Relaxed structures: SrInBi2

One point defect at a time was put into SrInBi2: In interstitial; O interstitial. The perfect cell has 32 atoms. Its lattice was held, and the atoms relaxed.

SrInBi2 (P4/mmm), relaxed in r2SCAN:
{"group": "P4/mmm", "cell": {"a": 5.067, "c": 4.873}, "sites": [["Bi", "2e", 0, 0.5, 0.5], ["In", "1c", 0.5, 0.5, 0], ["Sr", "1a", 0, 0, 0]]}

SrInBi2 (P4/mmm), relaxed in PBEsol:
{"group": "P4/mmm", "cell": {"a": 4.976, "c": 4.839}, "sites": [["Bi", "2e", 0, 0.5, 0.5], ["In", "1c", 0.5, 0.5, 0], ["Sr", "1a", 0, 0, 0]]}

SrInBi2 (P4/mmm), relaxed in r2SCAN+D4:
{"group": "P4/mmm", "cell": {"a": 5.043, "c": 4.849}, "sites": [["Bi", "2e", 0, 0.5, 0.5], ["In", "1c", 0.5, 0.5, 0], ["Sr", "1a", 0, 0, 0]]}

A neutral In interstitial in SrInBi2 (P4/mmm), 32-atom cell, relaxed in r2SCAN:
{"group": "I4/mmm", "cell": {"a": 10.134, "c": 19.491}, "sites": [["Bi", "16n", 0, 0.2364, 0.3763], ["Bi", "16n", 0, 0.2769, 0.1285], ["In", "2b", 0, 0, 0.5], ["In", "4c", 0, 0.5, 0], ["In", "4d", 0, 0.5, 0.25], ["In", "4e", 0, 0, 0.0712], ["In", "4e", 0, 0, 0.2446], ["Sr", "8f", 0.25, 0.25, 0.25], ["Sr", "8h", 0.2426, 0.2426, 0]]}

A neutral In interstitial in SrInBi2 (P4/mmm), 32-atom cell, relaxed in PBEsol:
{"group": "I4/mmm", "cell": {"a": 9.952, "c": 19.355}, "sites": [["Bi", "16n", 0, 0.2382, 0.3762], ["Bi", "16n", 0, 0.2774, 0.1292], ["In", "2b", 0, 0, 0.5], ["In", "4c", 0, 0.5, 0], ["In", "4d", 0, 0.5, 0.25], ["In", "4e", 0, 0, 0.0705], ["In", "4e", 0, 0, 0.2436], ["Sr", "8f", 0.25, 0.25, 0.25], ["Sr", "8h", 0.2418, 0.2418, 0]]}

A neutral In interstitial in SrInBi2 (P4/mmm), 32-atom cell, relaxed in r2SCAN+D4:
{"group": "I4/mmm", "cell": {"a": 10.086, "c": 19.395}, "sites": [["Bi", "16n", 0, 0.2367, 0.3763], ["Bi", "16n", 0, 0.277, 0.1287], ["In", "2b", 0, 0, 0.5], ["In", "4c", 0, 0.5, 0], ["In", "4d", 0, 0.5, 0.25], ["In", "4e", 0, 0, 0.0711], ["In", "4e", 0, 0, 0.2446], ["Sr", "8f", 0.25, 0.25, 0.25], ["Sr", "8h", 0.2424, 0.2424, 0]]}

A neutral O interstitial in SrInBi2 (P4/mmm), 32-atom cell, relaxed in r2SCAN:
33
Lattice="0 10.1335 0 -10.1335 0 0 5.0668 5.0668 9.7453" pbc="T T T"
Sr -5.02 0.086 0.048
Sr -5.02 4.98 0.048
In -2.562 7.6 0.036
In -7.641 2.533 0.487
Bi -0.437 2.533 2.193
Bi -4.762 2.533 2.442
Bi -7.499 5.187 2.433
Bi -7.499 10.013 2.433
Bi -2.496 5.15 2.48
Bi -4.826 7.6 2.498
Bi -2.496 10.051 2.48
Bi 0.118 7.6 2.552
O 0.643 2.533 4.281
In -7.355 2.533 4.441
Sr 0.083 4.799 4.873
Sr -5.027 5.081 4.906
In -2.35 7.6 4.864
Sr -5.027 10.12 4.906
Sr 0.083 10.401 4.873
In 2.597 7.6 4.998
In -2.64 12.667 5.27
Bi 2.558 5.024 7.319
Bi -2.462 5.136 7.344
Bi -4.704 7.6 7.291
Bi 0.166 7.6 7.263
Bi -2.462 10.065 7.344
Bi 2.558 10.176 7.319
Bi -5.17 12.667 7.319
Bi -0.188 12.667 7.59
In 2.71 7.6 9.258
Sr -5.012 10.201 9.737
In -2.517 12.667 9.735
Sr -5.012 15.133 9.737

A neutral O interstitial in SrInBi2 (P4/mmm), 32-atom cell, relaxed in PBEsol:
33
Lattice="0 9.9515 0 -9.9515 0 0 4.9758 4.9758 9.6776" pbc="T T T"
In -7.431 2.488 0.047
In -2.467 7.464 0.034
Sr -4.924 0.045 0.051
Sr -4.924 4.931 0.051
In -7.368 7.464 0.063
Bi -0.142 2.488 2.206
Bi -4.848 2.488 2.415
Bi -7.383 4.993 2.421
Bi -7.383 9.934 2.421
Bi -2.439 4.981 2.451
Bi -4.828 7.464 2.486
Bi 0.1 7.464 2.494
Bi -2.439 9.947 2.451
O 0.484 2.488 4.426
In -7.292 2.488 4.749
Sr 0.08 4.834 4.848
In -7.415 7.464 4.848
In -2.38 7.464 4.832
Sr 0.08 10.093 4.848
Sr -4.939 4.969 4.865
Sr -4.939 9.958 4.865
In -2.511 12.439 4.916
Bi 0.066 7.464 7.245
Bi 2.541 4.934 7.282
Bi -2.424 4.981 7.279
Bi -4.836 7.464 7.257
Bi -2.424 9.947 7.279
Bi 2.541 9.993 7.282
Bi -4.88 12.439 7.289
Bi -0.007 12.439 7.478
In 2.553 7.464 9.467
Sr -4.912 10.029 9.676
Sr -4.912 14.85 9.676

A neutral O interstitial in SrInBi2 (P4/mmm), 32-atom cell, relaxed in r2SCAN+D4:
33
Lattice="0 10.0863 0 -10.0863 0 0 5.0432 5.0432 9.6976" pbc="T T T"
Sr -4.993 0.079 0.046
Sr -4.993 4.964 0.046
In -7.531 7.565 0.028
In -2.547 7.565 0.008
In -7.594 2.522 0.41
Bi -0.405 2.522 2.193
Bi -4.775 2.522 2.431
Bi -7.467 5.142 2.419
Bi -7.467 9.987 2.419
Bi -2.485 5.122 2.47
Bi -4.815 7.565 2.483
Bi 0.115 7.565 2.538
Bi -2.485 10.008 2.47
O 0.64 2.522 4.287
In -7.316 2.522 4.494
In -2.351 7.565 4.845
Sr 0.086 4.799 4.853
Sr -5.004 5.063 4.884
Sr -5.004 10.066 4.884
Sr 0.086 10.33 4.853
In 2.574 7.565 4.954
In -2.61 12.608 5.144
Bi 0.135 7.565 7.231
Bi 2.554 4.998 7.284
Bi -2.455 5.094 7.308
Bi -4.711 7.565 7.27
Bi -2.455 10.036 7.308
Bi 2.554 10.132 7.284
Bi -5.087 12.608 7.288
Bi -0.174 12.608 7.546
In 2.671 7.565 9.247
Sr -4.994 10.156 9.696
Sr -4.994 15.059 9.696
